Trigonal TaIr3 from first principles

The starting structure is a guess, made by putting other elements into another crystal's structure, and relaxing or resizing it with learned potentials.

r2SCAN: meta-GGA DFT (our DFT code), gave the structure
HSE06: hybrid DFT (our DFT code), at the r2SCAN geometry
PBEsol: plane-wave DFT (our DFT code), relaxed for itself
SevenNet-0: machine-learned potential, relaxed for itself

Computing times, on virtual CPUs of a shared AMD EPYC server
Method | k-points | One run
r2SCAN (our DFT code) | 8×8×8 | 2.4 min on 1 CPU
r2SCAN (VASP) | 8×8×8 | not given
PBEsol (our DFT code) | 8×8×8 | 86 s on 1 CPU
r2SCAN+SOC (our DFT code) | 8×8×8 | 3.5 min on 12 CPUs
MS1 (VASP) | 8×8×8 | not given
HSE06 (our DFT code) | 8×8×8 | 63 s on 16 CPUs
HSE12s (our DFT code) | 8×8×8 | 79 s on 16 CPUs
SevenNet-0 | n/a | under 1 s on 1 CPU
One run is the wall time to compute the 12-atom cell from scratch, at fixed geometry with those k-points, plus any analysis of its bands, orbitals and charges, which differs between methods.

HSE06 tends to make a metal's bands too wide and its moments too large, so a GGA is often nearer to measurement. The density of states is a broadened average over interpolated bands, and can be 20% or more from the value at the Fermi level itself.

data_TaIr3
_symmetry_space_group_name_H-M 'R-3m'
_symmetry_Int_Tables_number 166
_cell_length_a 5.532
_cell_length_b 5.532
_cell_length_c 20.122
_cell_angle_alpha 90
_cell_angle_beta 90
_cell_angle_gamma 120
loop_
_atom_site_label
_atom_site_fract_x
_atom_site_fract_y
_atom_site_fract_z
Ta1 0 0 0
Ta2 0 0 0.2191
Ir1 0 0.5 0
Ir2 0.1698 0.3395 0.1107

Property | Method and value
Formation energy (eV/atom) | r2SCAN gives −0.736, PBEsol gives −0.683, SevenNet-0 gives −0.672
Volume per atom (Å³) | r2SCAN gives 14.81, PBEsol gives 14.64, SevenNet-0 gives 15.18
Bulk modulus (GPa) | PBEsol gives 355, SevenNet-0 gives 319
Density of states within 0.4 eV of E_F (states/eV per atom) | r2SCAN gives 0.36, HSE06 gives 0.28, PBEsol gives 0.40
Shear modulus (GPa) | PBEsol gives 214, SevenNet-0 gives 52
Debye temperature from elasticity (K) | PBEsol gives 427, SevenNet-0 gives 217
Highest phonon at Γ (cm⁻¹) | PBEsol gives 214, SevenNet-0 gives 160

It has no band gap in r2SCAN, and the states at the Fermi level are mainly Ir d. It has none in HSE06 or HSE12s either.

At 0 K, PBEsol finds no imaginary vibration at the zone centre.